NaIn3As2Te2 (P-4m2)

NaIn3As2Te2 was derived from AgIn3As2Te2 (P-4m2; itself a constructed crystal) by replacing Ag by Na.

Our DFT code relaxed the cell in r2SCAN, with our DFT code's soft PAW datasets, plane waves to 500 eV, Gaussian smearing of 0.02 eV. That geometry also served for the hybrid HSE06 (VASP). A copy was also relaxed with PBEsol (our DFT code).

Computing times, on virtual CPUs of a shared AMD EPYC server
Method | k-points | One run
r2SCAN (our DFT code) | 6×6×2 | 48 s on 1 CPU
r2SCAN (VASP) | 6×6×2 | not given
PBEsol (our DFT code) | 6×6×2 | 26 s on 1 CPU
TASK (VASP) | 6×6×2 | not given
HSE06 (VASP) | 3×3×1 | not given
HSE12 (VASP) | 3×3×1 | not given
One run is the wall time to compute the 8-atom cell from scratch, at fixed geometry with those k-points, plus any analysis of its bands, orbitals and charges, which differs between methods.

Spin-orbit coupling is left out of the properties listed below, though the crystal holds Te.

Property | Method and value
Band gap (eV) | r2SCAN gives 0.57, HSE06 gives 0.95, PBEsol gives 0.14
Formation energy (eV/atom) | r2SCAN gives −0.552, PBEsol gives −0.340
Volume per atom (Å³) | r2SCAN gives 33.09, PBEsol gives 32.64
Harmonic-mean electron mass (m_e) | r2SCAN gives 0.083
Highest TO phonon at Γ (cm⁻¹) | r2SCAN gives 220, PBEsol gives 217

In r2SCAN the gap is direct; the valence edge is mainly Te p and As p. The hybrid HSE12 in the program VASP disagrees on the band gap, giving 1.21 eV. mBJ in the program VASP has no result, as it failed a test of convergence.

At 0 K, r2SCAN finds no imaginary vibration at the zone centre, though PBEsol finds almost no stiffness against one strain.

The crystal is tetragonal, P-4m2 (No. 115), with a = 4.406 Å, c = 13.633 Å. Its sites are As 2g (0, 1/2, 0.3906); Na 1a (0, 0, 0); In 1d (0, 0, 1/2), 2f (1/2, 1/2, 0.2811); Te 2g (1/2, 0, 0.1548). Na has 4 Te at 3.05 Å.